Relaxed crystal structures

V2O5 (P41), relaxed in r2SCAN+U:
{"group": "P4_1", "cell": {"a": 5.31, "c": 14.133}, "sites": [["V", "4a", 0.2993, 0.0545, 0.024], ["V", "4a", 0.8105, 0.7801, 0.1256], ["O", "4a", 0.2993, 0.2387, 0.1107], ["O", "4a", 0.0821, 0.7961, 0.0615], ["O", "4a", 0.5626, 0.8352, 0.0494], ["O", "4a", 0.0108, 0.1823, 0.9564], ["O", "4a", 0.4913, 0.2075, 0.9303]]}
